Relaxed crystal structures

Sb7Te (R3m), relaxed in r2SCAN+D4:
{"group": "R3m", "cell": {"a": 8.702, "c": 11.193}, "sites": [["Te", "3a", 0, 0, 0.237], ["Sb", "9b", 0.4992, 0.5008, 0.218], ["Sb", "3a", 0, 0, 0.7487], ["Sb", "9b", 0.5042, 0.4958, 0.7464]]}

Sb8Te (P-3m1), relaxed in r2SCAN+D4:
{"group": "P-3m1", "cell": {"a": 4.309, "c": 16.529}, "sites": [["Te", "1a", 0, 0, 0], ["Sb", "2d", "1/3", "2/3", 0.1196], ["Sb", "2d", "1/3", "2/3", 0.7799], ["Sb", "2c", 0, 0, 0.3399], ["Sb", "2d", "1/3", "2/3", 0.4402]]}

Sb9Te4 (R-3m), relaxed in r2SCAN+D4:
{"group": "R-3m", "cell": {"a": 4.392, "c": 73.313}, "sites": [["Sb", "3a", 0, 0, 0], ["Te", "6c", 0, 0, 0.3092], ["Sb", "6c", 0, 0, 0.3841], ["Te", "6c", 0, 0, 0.0727], ["Sb", "6c", 0, 0, 0.2278], ["Sb", "6c", 0, 0, 0.4591], ["Sb", "6c", 0, 0, 0.1566]]}

Sb9Te4 (R-3m), relaxed in optB88-vdW:
{"group": "R-3m", "cell": {"a": 4.449, "c": 73.898}, "sites": [["Sb", "3a", 0, 0, 0], ["Te", "6c", 0, 0, 0.3091], ["Sb", "6c", 0, 0, 0.3845], ["Te", "6c", 0, 0, 0.0731], ["Sb", "6c", 0, 0, 0.2282], ["Sb", "6c", 0, 0, 0.4587], ["Sb", "6c", 0, 0, 0.1566]]}

Sb8Te3 (R-3m), relaxed in r2SCAN+D4:
{"group": "R-3m", "cell": {"a": 4.224, "c": 71.938}, "sites": [["Te", "3a", 0, 0, 0], ["Sb", "6c", 0, 0, 0.3056], ["Te", "6c", 0, 0, 0.385], ["Sb", "6c", 0, 0, 0.0901], ["Sb", "6c", 0, 0, 0.2215], ["Sb", "6c", 0, 0, 0.1557]]}

Sb (P-3m1), relaxed in r2SCAN+D4:
{"group": "P-3m1", "cell": {"a": 4.107, "c": 4.771}, "sites": [["Sb", "2d", "1/3", "2/3", 0.1694]]}

Sb14Te3 (P-3m1), relaxed in r2SCAN+D4:
{"group": "P-3m1", "cell": {"a": 4.155, "c": 39.633}, "sites": [["Te", "1a", 0, 0, 0], ["Sb", "2d", "1/3", "2/3", 0.0513], ["Te", "2d", "2/3", "1/3", 0.0956], ["Sb", "2d", "1/3", "2/3", 0.1773], ["Sb", "2d", "2/3", "1/3", 0.2176], ["Sb", "2d", "1/3", "2/3", 0.2986], ["Sb", "2d", "2/3", "1/3", 0.3389], ["Sb", "2d", "1/3", "2/3", 0.4195], ["Sb", "2d", "2/3", "1/3", 0.4598]]}

Sb4Te (P-3m1), relaxed in r2SCAN+D4:
{"group": "P-3m1", "cell": {"a": 4.312, "c": 80.27}, "sites": [["Te", "2d", "1/3", "2/3", 0.0195], ["Sb", "2d", "2/3", "1/3", 0.0398], ["Te", "2c", 0, 0, 0.065], ["Sb", "2d", "1/3", "2/3", 0.0876], ["Te", "2d", "2/3", "1/3", 0.1104], ["Sb", "2c", 0, 0, 0.1353], ["Te", "2d", "1/3", "2/3", 0.1557], ["Sb", "2c", 0, 0, 0.1949], ["Sb", "2d", "1/3", "2/3", 0.2141], ["Sb", "2c", 0, 0, 0.2524], ["Sb", "2d", "1/3", "2/3", 0.2713], ["Sb", "2d", "2/3", "1/3", 0.3002], ["Sb", "2c", 0, 0, 0.319], ["Sb", "2d", "1/3", "2/3", 0.3478], ["Sb", "2d", "2/3", "1/3", 0.3667], ["Sb", "2c", 0, 0, 0.3954], ["Sb", "2d", "1/3", "2/3", 0.4143], ["Sb", "2d", "2/3", "1/3", 0.443], ["Sb", "2c", 0, 0, 0.4618], ["Sb", "2d", "1/3", "2/3", 0.4906]]}

Sb4Te (R-3m), relaxed in r2SCAN+D4:
{"group": "R-3m", "cell": {"a": 4.334, "c": 234.195}, "sites": [["Te", "6c", 0, 0, 0.6733], ["Sb", "6c", 0, 0, 0.3469], ["Te", "6c", 0, 0, 0.0221], ["Sb", "6c", 0, 0, 0.6965], ["Te", "6c", 0, 0, 0.3709], ["Sb", "6c", 0, 0, 0.046], ["Te", "6c", 0, 0, 0.7197], ["Sb", "6c", 0, 0, 0.0661], ["Sb", "6c", 0, 0, 0.7392], ["Sb", "6c", 0, 0, 0.4157], ["Sb", "6c", 0, 0, 0.0888], ["Sb", "6c", 0, 0, 0.7653], ["Sb", "6c", 0, 0, 0.4384], ["Sb", "6c", 0, 0, 0.1148], ["Sb", "6c", 0, 0, 0.7879], ["Sb", "6c", 0, 0, 0.4644], ["Sb", "6c", 0, 0, 0.1375], ["Sb", "6c", 0, 0, 0.8139], ["Sb", "6c", 0, 0, 0.487], ["Sb", "6c", 0, 0, 0.1635]]}

Sb9Te (R-3m), relaxed in r2SCAN+D4:
{"group": "R-3m", "cell": {"a": 4.38, "c": 109.102}, "sites": [["Te", "6c", 0, 0, 0.6772], ["Sb", "6c", 0, 0, 0.0257], ["Sb", "6c", 0, 0, 0.3761], ["Sb", "6c", 0, 0, 0.7238], ["Sb", "6c", 0, 0, 0.0755], ["Sb", "6c", 0, 0, 0.4228], ["Sb", "6c", 0, 0, 0.7756], ["Sb", "6c", 0, 0, 0.1227], ["Sb", "6c", 0, 0, 0.4761], ["Sb", "6c", 0, 0, 0.8232]]}

Sb4Te (P-3m1), relaxed in r2SCAN+D4:
{"group": "P-3m1", "cell": {"a": 4.316, "c": 29.306}, "sites": [["Te", "1a", 0, 0, 0], ["Sb", "2d", "1/3", "2/3", 0.0668], ["Te", "2d", "2/3", "1/3", 0.1244], ["Sb", "2c", 0, 0, 0.2127], ["Sb", "2d", "1/3", "2/3", 0.2644], ["Sb", "2d", "2/3", "1/3", 0.3439], ["Sb", "2c", 0, 0, 0.3955], ["Sb", "2d", "1/3", "2/3", 0.4742]]}

Sb4Te (C2/m), relaxed in r2SCAN+D4:
{"group": "C2/m", "cell": {"a": 35.562, "b": 4.288, "c": 4.455, "beta": 109.68}, "sites": [["Te", "4i", 0.0511, 0, 0.3805], ["Sb", "4i", 0.5647, 0, 0.8535], ["Sb", "4i", 0.6505, 0, 0.0805], ["Sb", "4i", 0.1586, 0, 0.5458], ["Sb", "4i", 0.245, 0, -0.2334]]}
